Relaxed structures from a DFT study of these cases:
- an O vacancy near the interface of amorphous Al2O3 on amorphous InGaZnO4
- an O vacancy with added H near the interface of amorphous Al2O3 on amorphous InGaZnO4

They can include metastable forms and reference structures, such as a clean host or a free molecule. Learned potentials proposed many of the starting structures, and made any amorphous part.

A periodic cell (Al52Ga20HIn20O157Zn20, charge +1), relaxed in r2SCAN:
270
Lattice="11 0 0 0 11 0 0 0 25.6374" pbc="T T T"
O 7.593 9.508 0.24
O 0.286 9.933 0.224
Ga 8.27 3.784 0.341
In 2.543 3.967 0.522
O 5.693 7.181 0.617
Zn 6.985 0.282 0.722
Zn 3.561 0.569 0.701
In 3.582 7.543 1.036
Ga 5.673 5.308 1.103
O 8.954 5.352 1.103
O 1.412 7.733 1.094
In 9.428 9.106 1.067
O 5.872 3.246 1.189
In 10.947 6.163 1.19
O 3.821 5.415 1.292
O 9.065 2.675 1.603
Zn 10.965 2.909 1.641
O 3.356 9.814 1.562
O 0.4 0.991 1.733
O 3.087 2.228 1.651
Zn 1.48 9.656 1.833
O 0.927 4.478 2.174
O 5.819 0.302 2.35
O 8.793 10.628 2.45
O 9.655 7.556 2.534
Ga 5.802 2.131 2.591
O 6.383 5.568 2.87
Zn 8.441 5.835 2.977
Ga 10.373 0.311 3.088
O 4.305 7.709 3.06
Ga 2.843 2.039 3.448
Zn 8.858 2.886 3.519
O 0.407 9.736 3.479
In 4.278 9.882 3.472
O 1.054 6.725 3.67
O 7.171 2.091 3.826
O 4.595 2.691 3.901
Zn 4.992 4.704 4.005
Ga 1.337 4.884 3.975
Ga 10.743 7.991 3.977
O 2.897 0.355 4.115
In 7.379 10.929 4.139
Zn 2.88 7.128 4.245
O 9.361 4.564 4.254
In 6.029 7.334 4.296
O 1.622 3.018 4.357
O 10.11 1.479 4.477
O 6.029 9.395 4.45
O 3.203 5.2 4.563
O 7.932 6.899 4.99
Zn 1.612 10.198 5.034
O 2.964 8.837 5.113
Ga 5.707 2.427 5.52
O 6.18 4.231 5.532
O 8.78 10.063 5.461
Zn 0.122 2.97 5.664
O 10.659 8.131 5.773
O 6.572 0.89 5.94
O 0.85 4.928 5.894
In 8.285 4.992 5.968
O 5.054 6.834 6.121
In 2.787 4.072 6.399
In 9.771 0.556 6.472
O 4.13 2.343 6.592
In 8.665 8.248 6.595
O 0.828 10.759 6.72
Zn 0.285 6.545 6.75
In 3.873 8.306 6.933
O 9.708 2.64 7.005
Zn 2.721 0.948 7.119
O 1.484 2.54 7.17
O 4.122 10.413 7.309
Zn 5.652 5.41 7.373
O 9.399 6.31 7.387
O 1.744 7.694 7.604
In 6.338 10.829 7.676
O 7.419 4.439 7.791
O 7.033 8.821 7.801
Ga 0.812 9.304 7.887
O 4.004 4.527 8.035
O 8.43 0.415 8.117
In 8.075 2.552 8.49
O 6.069 1.88 8.642
Ga 4.41 2.725 8.552
O 10.11 9.046 8.603
In 0.248 3.053 8.802
Zn 8.517 5.521 9.026
O 4.188 8.339 9.044
O 3.311 1.19 9.132
Ga 3.862 10.237 9.219
O 5.937 6.127 9.261
O 1.942 9.775 9.345
O 10.932 1.125 9.55
O 9.428 3.803 9.614
Zn 2.265 7.618 9.573
In 6.301 8.161 9.666
O 5.68 10.409 9.812
O 1.728 3.898 9.97
In 9.347 10.904 9.955
Zn 1.622 0.512 10.139
Ga 9.996 7.893 10.117
O 8.328 7.067 10.224
Ga 4.706 5.287 10.323
O 4.564 3.419 10.374
O 0.507 6.929 10.365
Zn 6.099 1.283 10.571
O 8.058 1.478 10.567
O 3.215 6.415 10.755
Ga 2.896 2.984 11.154
O 9.793 9.367 11.28
In 1.272 5.35 11.57
O 2.192 1.392 11.713
In 9.205 2.829 11.652
O 3.387 9.369 11.839
O 5.897 8.495 11.938
O 5.45 5.926 12.006
Zn 7.545 6.255 11.965
Ga 4.237 7.517 11.968
O 10.974 3.706 12.133
O 5.231 1.244 12.27
O 8.13 4.492 12.35
Zn 5.006 10.343 12.399
O 2.854 4.211 12.498
O 10.155 1.136 12.774
Ga 0.979 1.28 13.075
Ga 9.809 8.902 13.068
O 8.304 7.739 13.177
Ga 2.287 9.097 13.323
Zn 4.354 4.882 13.386
O 0.555 8.238 13.425
O 3.258 7.342 13.494
Ga 5.926 2.05 13.739
O 0.672 5.56 13.675
O 7.781 2.183 13.787
Ga 6.696 8.425 13.752
Al 0.043 3.962 13.878
O 1.516 10.736 13.919
Al 7.812 4.036 14.023
O 5.886 3.874 14.062
O 6.262 10.18 14.064
O 1.035 2.589 14.347
O 9.5 9.933 14.536
Al 0.661 6.945 14.672
In 9.322 1.063 14.761
O 9.523 3.82 14.803
O 7.538 5.547 14.959
O 3.101 9.207 15.128
O 5.72 7.575 15.159
O 4.126 5.657 15.314
Al 3.68 7.478 15.3
O 5.328 1.417 15.418
O 10.192 7.215 15.592
Al 1.917 10.408 15.649
Al 5.855 5.553 15.692
Al 6.222 10.893 15.678
O 1.997 6.756 15.776
O 3.078 3.361 15.883
Al 9.81 8.957 15.984
Al 1.407 2.499 16.117
Al 2.512 5.032 16.118
Al 8.599 6.49 16.067
O 7.863 0.314 16.212
O 2.219 0.952 16.342
O 8.172 8.261 16.314
O 10.54 1.865 16.428
O 0.728 4.244 16.411
O 0.44 9.636 16.393
Al 4.594 2.711 16.47
Al 9.857 3.58 16.647
O 5.742 4.04 16.794
O 5.581 9.707 16.816
Al 6.517 8.084 16.937
O 8.102 2.894 17.148
O 9.01 5.174 17.212
O 6.724 6.277 17.183
O 4.014 7.637 17.302
Al 7.297 4.455 17.57
Al 7.947 1.25 17.704
Al 4.2 9.294 17.811
O 2.717 10.117 17.753
O 2.617 5.207 17.898
O 4.231 1.891 17.987
O 1.54 2.503 18.14
Al 0.965 9.539 18.1
Al 2.606 0.987 18.192
Al 2.773 6.874 18.339
O 10.307 3.472 18.52
Al 1.137 4.303 18.466
O 6.498 0.674 18.57
O 1.382 7.913 18.609
O 10.173 9.054 18.619
O 9.319 0.843 18.75
Al 10.9 1.785 18.716
O 6.858 8.549 18.676
O 0.833 0.147 18.889
O 0.112 5.739 18.877
H 7.659 4.449 19.207
Al 9.493 4.997 19.163
Al 10.676 7.406 19.258
O 8.911 6.743 19.433
Al 5.055 1.513 19.511
Al 6.432 10.138 19.54
O 4.681 9.31 19.589
Al 9.509 10.338 19.65
Al 7.36 7.317 19.839
O 3.308 0.76 19.97
O 3.497 6.755 19.98
O 5.996 6.187 20.168
O 1.811 4.29 20.318
O 7.97 10.192 20.448
O 0.437 1.883 20.513
O 5.94 2.835 20.477
Al 4.922 7.678 20.655
Al 1.004 0.168 20.759
O 5.623 0.308 20.825
O 9.691 4.654 20.933
O 2.026 9.639 20.895
Al 5.919 4.588 20.966
Al 2.865 5.507 21.042
O 10.93 7.444 21.01
Al 3.767 10.273 21.029
O 10.424 10.378 21.118
O 6.668 8.256 21.305
Al 1.282 3.04 21.454
O 4.251 4.576 21.698
Al 6.578 1.621 21.838
Al 10.982 5.749 21.794
Al 1.379 8.187 21.758
O 4.027 8.529 21.926
O 1.803 6.422 22.112
Al 7.618 9.583 22.077
O 8.22 2.336 22.273
O 7.107 4.867 22.317
Al 8.791 4.2 22.393
O 2.636 2.464 22.514
O 1.018 0.401 22.57
O 0.477 4.07 22.628
O 3.887 10.984 22.785
O 6.92 0.025 22.943
Al 10.563 10.281 22.913
Al 4.076 3.345 22.974
O 9.041 9.1 23.009
O 5.576 2.403 23.122
O 9.718 5.949 23.067
Al 2.468 0.861 23.325
O 0.662 8.841 23.287
O 4.995 6.466 23.5
Al 4.18 7.977 23.581
Al 6.544 5.802 23.744
Al 9.267 7.478 23.78
Al 5.34 10.845 23.792
Al 8.736 1.79 23.9
O 9.993 0.569 24.197
O 9.31 3.577 24.18
O 7.571 7.179 24.221
Al 0.096 3.982 24.325
O 5.392 9.139 24.27
O 4.041 3.474 24.721
O 2.826 8.095 24.678
O 2.158 0.576 24.991
Al 5.713 2.665 25.039
Al 1.04 8.401 25.008
O 6.666 4.618 25.092
O 7.502 1.974 25.171
O 0.983 5.192 25.214
O 10.256 7.669 25.244
Al 6.582 8.255 25.234
O 5.214 0.837 25.259
O 0.568 2.611 25.33
Al 0.452 0.774 25.517

A periodic cell (Al52Ga20HIn20O157Zn20, charge +3), relaxed in r2SCAN:
270
Lattice="11 0 0 0 11 0 0 0 25.6374" pbc="T T T"
O 7.564 9.472 0.238
O 0.267 9.895 0.271
Ga 8.288 3.768 0.36
In 2.558 3.926 0.557
O 5.642 7.134 0.596
Zn 3.579 0.522 0.725
Zn 7.034 0.263 0.781
Ga 5.674 5.27 1.116
O 8.948 5.351 1.099
In 3.54 7.484 1.135
In 9.402 9.076 1.078
O 5.876 3.218 1.197
In 10.938 6.128 1.189
O 1.37 7.708 1.168
O 3.825 5.354 1.37
O 9.089 2.667 1.615
O 3.329 9.79 1.619
O 3.1 2.182 1.675
Zn 10.992 2.886 1.668
O 0.397 0.967 1.757
Zn 1.454 9.638 1.881
O 0.929 4.477 2.181
O 5.792 0.293 2.363
O 8.737 10.645 2.416
Ga 5.749 2.121 2.603
O 9.629 7.546 2.552
O 6.379 5.572 2.873
Zn 8.426 5.84 2.969
Ga 10.32 0.308 3.083
O 4.272 7.687 3.121
Ga 2.818 2.03 3.473
Zn 8.827 2.895 3.52
O 0.353 9.739 3.505
In 4.232 9.877 3.528
O 1.029 6.719 3.74
O 7.133 2.112 3.832
O 4.564 2.707 3.92
Zn 4.945 4.723 3.974
Ga 1.31 4.879 3.998
Ga 10.713 7.987 3.998
In 7.329 10.943 4.142
O 2.884 0.373 4.203
O 9.355 4.572 4.246
O 1.567 3.012 4.332
Zn 2.852 7.123 4.332
In 6.014 7.34 4.31
O 10.061 1.477 4.474
O 5.991 9.404 4.491
O 3.172 5.189 4.61
O 7.914 6.914 4.995
O 2.918 8.856 5.15
Zn 1.554 10.209 5.051
O 8.739 10.067 5.44
Ga 5.709 2.472 5.514
O 6.152 4.285 5.519
Zn 0.122 2.942 5.657
O 10.636 8.157 5.8
O 0.828 4.916 5.941
O 6.564 0.933 5.957
In 8.284 5.009 5.952
O 5.008 6.863 6.124
In 9.725 0.555 6.452
In 2.772 4.114 6.457
O 4.145 2.415 6.63
In 8.627 8.263 6.58
Zn 0.256 6.552 6.749
O 0.768 10.779 6.735
O 9.726 2.637 7.024
In 3.853 8.338 6.958
Zn 2.746 0.966 7.093
O 1.502 2.528 7.162
Zn 5.658 5.42 7.306
O 4.108 10.444 7.339
O 9.365 6.337 7.388
O 1.714 7.705 7.618
In 6.311 10.862 7.68
O 7.409 4.428 7.763
O 7.008 8.863 7.79
Ga 0.767 9.31 7.871
O 8.41 0.437 8.124
O 4.012 4.584 8.115
In 8.066 2.566 8.483
Ga 4.407 2.73 8.568
O 10.081 9.085 8.643
O 6.063 1.895 8.663
In 0.215 3.067 8.748
Zn 8.47 5.549 8.996
O 4.166 8.366 9.078
O 3.29 1.216 9.155
O 5.949 6.164 9.195
O 1.906 9.797 9.335
Ga 3.835 10.265 9.254
O 9.404 3.847 9.606
Zn 2.204 7.666 9.575
In 6.293 8.189 9.636
O 10.867 1.22 9.678
O 1.684 3.923 9.926
O 5.657 10.435 9.853
In 9.319 10.913 9.953
Zn 1.571 0.531 10.107
Ga 4.606 5.314 10.108
Ga 9.954 7.921 10.136
O 8.29 7.088 10.221
O 4.53 3.445 10.386
O 0.468 6.973 10.4
Zn 6.095 1.319 10.572
O 8.048 1.506 10.595
O 3.166 6.423 10.717
Ga 2.839 2.976 11.089
O 9.722 9.382 11.318
In 1.233 5.369 11.532
In 9.252 2.864 11.585
O 2.173 1.383 11.698
O 3.399 9.411 11.802
O 5.417 5.959 11.887
Zn 7.484 6.24 11.875
Ga 4.222 7.557 11.882
O 5.906 8.511 11.932
O 10.983 3.734 12.147
O 5.252 1.301 12.288
O 8.222 4.566 12.407
Zn 5.035 10.383 12.354
O 2.743 4.162 12.478
O 10.141 1.184 12.819
Ga 0.98 1.28 13.065
Zn 4.264 4.938 13.14
Ga 9.792 8.893 13.091
O 8.318 7.671 13.24
Ga 2.289 9.128 13.284
O 3.256 7.385 13.434
O 0.549 8.258 13.443
Ga 5.935 2.169 13.708
O 0.725 5.573 13.718
Ga 6.713 8.426 13.693
O 7.771 2.266 13.883
Al 0.112 3.969 13.879
O 1.523 10.742 13.919
O 5.891 4.061 13.985
Al 7.97 4.053 14.044
O 6.277 10.162 14.054
O 1.041 2.567 14.365
O 9.506 9.938 14.568
Al 0.676 6.976 14.683
In 9.349 1.077 14.78
O 9.611 3.838 14.86
O 5.822 7.41 15.134
O 3.134 9.212 15.107
O 4.02 5.667 15.16
Al 3.634 7.478 15.243
O 7.59 5.343 15.31
Al 5.732 5.385 15.293
O 5.363 1.495 15.364
Al 1.959 10.418 15.639
Al 6.241 10.948 15.631
O 10.23 7.244 15.654
O 3.096 3.385 15.848
O 1.995 6.809 15.822
Al 9.853 8.998 16.023
Al 1.471 2.5 16.109
Al 2.502 5.051 16.079
O 7.865 0.389 16.208
Al 8.695 6.553 16.21
O 2.297 0.966 16.313
Al 4.6 2.743 16.428
O 0.788 4.261 16.417
O 8.193 8.292 16.388
O 0.493 9.652 16.418
O 10.576 1.869 16.497
Al 10.009 3.605 16.687
O 5.687 4.163 16.675
O 5.584 9.723 16.724
Al 6.453 8.095 16.83
Al 7.364 4.507 17.088
O 8.069 2.929 17.31
O 9.121 5.156 17.301
O 4.135 7.64 17.283
O 6.963 6.338 17.464
O 2.784 10.156 17.736
Al 7.949 1.23 17.759
Al 4.252 9.318 17.798
O 4.353 1.923 17.935
O 2.742 5.208 17.869
O 1.62 2.511 18.106
Al 1.052 9.565 18.125
Al 2.687 1.029 18.161
Al 2.897 6.87 18.33
O 10.418 3.48 18.538
Al 1.312 4.275 18.518
O 6.527 0.55 18.597
O 10.272 9.036 18.644
Al 10.943 1.757 18.678
O 1.557 7.955 18.676
O 6.671 8.49 18.66
O 9.336 0.799 18.77
O 0.889 0.173 18.884
O 0.324 5.766 18.924
Al 7.367 6.963 19.13
Al 9.748 5.026 19.163
H 5.549 5.572 19.244
Al 10.841 7.439 19.328
O 9.033 6.721 19.383
Al 5.167 1.508 19.463
O 4.563 9.377 19.644
Al 6.405 10.038 19.64
Al 9.491 10.276 19.672
O 3.393 0.948 19.901
O 6.307 5.6 19.857
O 3.797 6.639 19.95
O 1.967 4.211 20.306
O 0.45 1.906 20.487
O 6.136 2.72 20.454
O 7.963 10.018 20.463
Al 0.924 0.195 20.784
O 5.606 0.282 20.839
Al 4.728 7.939 20.8
O 9.716 4.67 20.903
O 2.072 9.796 20.884
Al 3.743 10.565 20.964
Al 6.033 4.33 21.145
Al 2.993 5.445 21.053
O 0.096 7.496 21.061
O 10.391 10.379 21.136
O 6.329 8.324 21.395
Al 1.317 3.018 21.462
O 4.347 4.468 21.699
Al 0.067 5.791 21.835
Al 1.636 8.226 21.839
Al 6.649 1.521 21.887
O 1.871 6.305 22.082
O 3.577 8.297 22.068
Al 7.553 9.446 22.104
O 8.276 2.284 22.307
Al 8.909 4.198 22.428
O 7.201 4.846 22.364
O 0.967 0.439 22.589
O 2.639 2.432 22.551
O 0.447 4.031 22.61
O 3.879 10.97 22.767
Al 10.56 10.23 22.932
O 6.901 10.942 22.944
Al 4.087 3.285 23.021
O 9.036 9.027 22.992
O 5.626 2.407 23.096
O 9.753 5.93 23.058
O 0.747 8.856 23.318
Al 2.438 0.818 23.359
O 4.997 6.36 23.484
Al 4.122 7.825 23.682
Al 6.564 5.758 23.78
Al 9.262 7.435 23.798
Al 5.323 10.768 23.805
Al 8.782 1.768 23.944
O 9.993 0.507 24.243
O 9.354 3.554 24.212
O 7.56 7.155 24.228
O 5.338 9.053 24.241
Al 0.147 3.925 24.337
O 4.066 3.422 24.753
O 2.802 7.973 24.788
O 2.162 0.486 25.016
Al 5.741 2.617 25.061
O 6.688 4.58 25.113
Al 1.031 8.376 25.06
O 5.217 0.793 25.244
O 7.52 1.939 25.189
O 1.012 5.152 25.215
O 10.261 7.64 25.243
Al 6.55 8.22 25.246
O 0.612 2.558 25.339
Al 0.456 0.723 25.549

A periodic cell (Al52Ga20HIn20O157Zn20, charge +3), relaxed in r2SCAN:
270
Lattice="11 0 0 0 11 0 0 0 25.6374" pbc="T T T"
O 7.579 9.489 0.241
O 0.269 9.892 0.247
Ga 8.287 3.75 0.353
In 2.548 3.938 0.569
O 5.639 7.148 0.578
Zn 3.568 0.529 0.709
Zn 7.003 0.269 0.758
Ga 5.673 5.283 1.112
O 8.945 5.336 1.095
In 3.546 7.498 1.13
In 9.412 9.079 1.08
O 5.863 3.227 1.2
In 10.934 6.126 1.184
O 1.376 7.706 1.155
O 3.823 5.368 1.371
O 9.09 2.654 1.619
O 3.329 9.802 1.619
O 3.089 2.182 1.674
Zn 10.993 2.87 1.674
O 0.402 0.947 1.752
Zn 1.452 9.645 1.866
O 0.926 4.471 2.181
O 5.8 0.294 2.364
O 8.75 10.629 2.435
O 9.638 7.538 2.546
Ga 5.754 2.122 2.6
O 6.379 5.582 2.868
Zn 8.427 5.831 2.96
Ga 10.331 0.3 3.089
O 4.277 7.696 3.116
Ga 2.823 2.025 3.472
Zn 8.833 2.889 3.519
O 0.366 9.73 3.503
In 4.236 9.881 3.526
O 1.038 6.715 3.736
O 7.134 2.114 3.834
O 4.567 2.705 3.917
Zn 4.948 4.721 3.966
Ga 1.315 4.876 3.996
Ga 10.72 7.98 3.993
In 7.337 10.939 4.137
O 2.891 0.374 4.217
O 9.359 4.569 4.242
O 1.576 3.011 4.333
Zn 2.86 7.122 4.327
In 6.018 7.343 4.304
O 10.071 1.472 4.478
O 5.993 9.407 4.494
O 3.177 5.188 4.607
O 7.918 6.912 4.989
Zn 1.56 10.2 5.052
O 2.926 8.851 5.153
O 8.743 10.06 5.441
Ga 5.723 2.468 5.504
O 6.156 4.284 5.512
Zn 0.13 2.932 5.654
O 10.64 8.149 5.796
O 0.833 4.907 5.941
In 8.287 5.008 5.944
O 6.577 0.931 5.957
O 5.015 6.861 6.118
In 2.778 4.103 6.448
In 9.732 0.544 6.453
O 4.157 2.408 6.624
In 8.631 8.255 6.572
Zn 0.261 6.545 6.745
O 0.773 10.768 6.738
O 9.74 2.623 7.027
In 3.861 8.333 6.959
Zn 2.759 0.954 7.089
O 1.513 2.514 7.159
Zn 5.665 5.412 7.291
O 4.117 10.437 7.35
O 9.367 6.332 7.384
O 1.719 7.697 7.616
In 6.318 10.855 7.676
O 7.419 4.414 7.752
O 7.016 8.857 7.786
Ga 0.773 9.3 7.873
O 8.418 0.426 8.126
O 4.02 4.577 8.108
In 8.076 2.554 8.477
Ga 4.418 2.719 8.556
O 6.072 1.884 8.656
In 0.22 3.051 8.742
O 10.09 9.078 8.655
Zn 8.474 5.538 8.987
O 4.178 8.354 9.078
O 3.3 1.21 9.161
O 5.962 6.153 9.177
O 1.914 9.786 9.337
Ga 3.845 10.252 9.269
O 9.41 3.837 9.603
Zn 2.208 7.653 9.57
In 6.308 8.176 9.628
O 10.867 1.212 9.689
O 1.692 3.906 9.916
O 5.668 10.426 9.863
In 9.321 10.899 9.957
Zn 1.574 0.52 10.102
Ga 4.613 5.303 10.082
Ga 9.96 7.909 10.143
O 8.297 7.073 10.22
O 4.547 3.433 10.373
O 0.474 6.958 10.398
Zn 6.099 1.325 10.564
O 8.053 1.497 10.596
O 3.175 6.408 10.703
Ga 2.857 2.956 11.071
O 9.705 9.365 11.328
In 1.25 5.347 11.516
In 9.256 2.855 11.58
O 2.17 1.378 11.691
O 3.435 9.41 11.771
O 5.427 5.944 11.863
Zn 7.486 6.221 11.863
Ga 4.24 7.545 11.861
O 5.934 8.486 11.927
O 10.979 3.729 12.15
O 5.273 1.292 12.285
Zn 5.089 10.367 12.326
O 8.232 4.555 12.412
O 2.758 4.138 12.462
O 10.136 1.167 12.829
Ga 0.977 1.295 13.058
Zn 4.274 4.928 13.115
Ga 9.801 8.874 13.101
O 8.339 7.631 13.265
Ga 2.322 9.145 13.251
O 3.273 7.383 13.413
O 0.58 8.271 13.399
Ga 5.948 2.155 13.711
O 0.766 5.567 13.702
Ga 6.73 8.4 13.694
O 7.786 2.262 13.921
Al 0.1 3.986 13.878
O 1.544 10.753 13.894
Al 7.955 4.049 14.047
O 5.912 4.055 13.95
O 6.319 10.147 14.035
O 1.015 2.577 14.364
Al 0.749 6.993 14.63
O 9.493 9.888 14.601
In 9.348 1.028 14.787
O 9.604 3.926 14.88
O 4.021 5.651 15.136
O 5.824 7.389 15.122
O 3.163 9.217 15.065
Al 3.676 7.482 15.223
O 5.338 1.457 15.343
Al 5.72 5.349 15.286
O 7.57 5.339 15.335
O 10.3 7.229 15.604
Al 1.997 10.427 15.603
Al 6.245 10.925 15.617
O 3.072 3.379 15.838
O 2.032 6.82 15.797
Al 1.449 2.5 16.108
Al 2.502 5.054 16.062
Al 8.794 6.481 16.085
Al 9.877 8.95 16.053
O 7.856 0.389 16.214
O 2.286 0.971 16.307
Al 4.565 2.7 16.41
O 0.767 4.263 16.44
O 8.218 8.15 16.407
O 0.521 9.652 16.381
O 10.562 1.875 16.475
O 5.682 4.079 16.605
Al 9.968 3.594 16.692
O 5.614 9.692 16.694
Al 6.456 8.046 16.84
Al 7.306 4.505 17.117
O 8.082 2.941 17.332
O 9.067 5.201 17.349
O 4.195 7.643 17.276
O 6.767 6.226 17.576
O 2.845 10.164 17.698
Al 7.931 1.219 17.774
Al 4.32 9.322 17.837
O 4.337 1.923 17.943
O 2.714 5.209 17.852
O 1.611 2.503 18.109
Al 1.127 9.583 18.054
Al 2.704 1.022 18.162
Al 2.987 6.849 18.323
O 10.408 3.468 18.534
Al 1.273 4.287 18.468
O 6.518 0.557 18.629
O 1.642 7.97 18.556
O 6.708 8.522 18.647
O 10.292 8.956 18.601
O 9.364 0.764 18.723
Al 10.951 1.738 18.671
O 0.212 5.807 18.812
O 0.907 0.147 18.855
Al 9.712 4.979 19.155
Al 7.038 6.908 19.171
Al 0.094 7.478 19.266
Al 5.167 1.543 19.482
O 8.724 6.574 19.617
Al 9.527 10.243 19.635
O 4.597 9.345 19.66
Al 6.404 10.007 19.758
O 3.392 0.886 19.907
O 3.553 6.696 20.002
O 1.821 4.265 20.309
O 6.068 2.898 20.438
O 5.991 6.185 20.353
O 0.447 1.866 20.473
O 8.021 10.092 20.469
H 8.836 6.597 20.581
Al 0.971 0.155 20.755
O 5.641 0.389 20.871
O 9.723 4.664 20.9
Al 4.863 7.713 20.855
O 2.079 9.73 20.86
O 0.133 7.426 20.996
Al 3.765 10.46 20.955
Al 5.91 4.565 21.125
Al 2.893 5.458 21.07
O 10.447 10.316 21.092
O 6.282 8.655 21.429
Al 1.279 2.998 21.458
O 4.235 4.502 21.739
Al 6.622 1.648 21.867
Al 0.091 5.751 21.875
Al 1.697 8.186 21.853
O 3.625 8.27 22.051
Al 7.602 9.599 22.131
O 1.837 6.29 22.194
O 8.276 2.33 22.279
Al 8.87 4.17 22.418
O 7.18 4.838 22.372
O 2.617 2.423 22.538
O 0.994 0.404 22.558
O 0.414 4 22.624
O 3.893 10.945 22.753
Al 10.595 10.219 22.901
O 6.971 0.074 22.996
Al 4.048 3.299 23.027
O 9.72 5.972 23.005
O 9.058 9.058 22.994
O 5.593 2.434 23.118
Al 2.455 0.8 23.334
O 0.755 8.824 23.297
O 5.064 6.437 23.422
Al 4.159 7.88 23.68
Al 6.592 5.773 23.786
Al 9.27 7.462 23.801
Al 5.353 10.816 23.783
Al 8.738 1.735 23.914
O 10 0.517 24.201
O 9.332 3.553 24.209
O 7.583 7.17 24.248
O 5.367 9.107 24.255
Al 0.124 3.895 24.353
O 4.037 3.442 24.76
O 2.826 7.996 24.782
O 2.159 0.488 24.993
Al 1.044 8.368 25.047
Al 5.721 2.644 25.061
O 6.671 4.594 25.12
O 5.21 0.816 25.243
O 7.511 1.96 25.19
O 0.987 5.139 25.211
O 10.271 7.637 25.241
Al 6.561 8.241 25.244
O 0.6 2.545 25.353
Al 0.453 0.718 25.533
